Relaxed structures: P63/mmc Be(0001) on Fddd TiSi2(001)

13 cells of Be(0001) on 3 of TiSi2(001), with [2-750] along [010]; the film is strained by +1.5% and +0.9% in the plane and +0.1% along its normal. The learned potential PET-MAD placed the film on the substrate, for up to three pairs of terminations. DFT then relaxed up to 6 Å on each side of the interface, with the rest of the substrate held and the rest of the film rigid, and the same atoms of each slab alone.

The strained slab of P63/mmc Be(0001) alone (Be78), relaxed in r2SCAN+rVV10:
78
Lattice="7.1139 4.1312 0 -7.1555 4.1312 0 0 0 22.4" pbc="T T F"
Be -0.561 1.9 6.672
Be 1.631 2.536 6.672
Be -4.407 2.854 6.672
Be 3.824 3.171 6.672
Be -2.215 3.489 6.672
Be 6.016 3.807 6.672
Be -0.023 4.125 6.672
Be -6.062 4.442 6.672
Be 2.169 4.76 6.672
Be -3.87 5.078 6.672
Be 4.361 5.396 6.672
Be -1.678 5.714 6.672
Be 0.515 6.349 6.672
Be -1.456 0.936 8.501
Be 0.736 1.572 8.501
Be 2.928 2.207 8.501
Be -3.11 2.525 8.501
Be -0.918 3.161 8.501
Be 1.274 3.796 8.501
Be -4.765 4.114 8.501
Be 3.466 4.432 8.501
Be -2.573 4.75 8.501
Be -0.381 5.385 8.501
Be 1.811 6.021 8.501
Be -2.035 6.974 8.501
Be 0.157 7.61 8.501
Be -0.548 1.902 10.293
Be 1.645 2.538 10.293
Be -4.394 2.856 10.293
Be 3.837 3.173 10.293
Be -2.202 3.491 10.293
Be 6.029 3.809 10.293
Be -0.01 4.127 10.293
Be -6.049 4.444 10.293
Be 2.182 4.762 10.293
Be -3.856 5.08 10.293
Be 4.374 5.398 10.293
Be -1.664 5.715 10.293
Be 0.528 6.351 10.293
Be -1.454 0.94 12.089
Be 0.738 1.575 12.089
Be 2.93 2.211 12.089
Be -3.109 2.529 12.089
Be -0.917 3.164 12.089
Be 1.275 3.8 12.089
Be -4.763 4.118 12.089
Be 3.467 4.436 12.089
Be -2.571 4.753 12.089
Be -0.379 5.389 12.089
Be 1.813 6.024 12.089
Be -2.034 6.978 12.089
Be 0.158 7.613 12.089
Be -0.544 1.896 13.874
Be 1.648 2.532 13.874
Be -4.391 2.85 13.874
Be 3.84 3.167 13.874
Be -2.199 3.485 13.874
Be 6.032 3.803 13.874
Be -0.007 4.121 13.874
Be -6.045 4.439 13.874
Be 2.185 4.756 13.874
Be -3.853 5.074 13.874
Be 4.378 5.392 13.874
Be -1.661 5.71 13.874
Be 0.531 6.345 13.874
Be -1.456 0.94 15.698
Be 0.736 1.575 15.698
Be 2.928 2.211 15.698
Be -3.11 2.529 15.698
Be -0.918 3.164 15.698
Be 1.274 3.8 15.698
Be -4.765 4.118 15.698
Be 3.466 4.436 15.698
Be -2.573 4.753 15.698
Be -0.381 5.389 15.698
Be 1.811 6.024 15.698
Be -2.035 6.978 15.698
Be 0.157 7.613 15.698
